Relaxed crystal structures

W2C (Pbcn), relaxed in PBEsol:
{"group": "Pbcn", "cell": {"a": 4.711, "b": 6.044, "c": 5.183}, "sites": [["W", "8d", 0.2442, 0.1232, 0.0811], ["C", "4c", 0, 0.3782, 0.25]]}
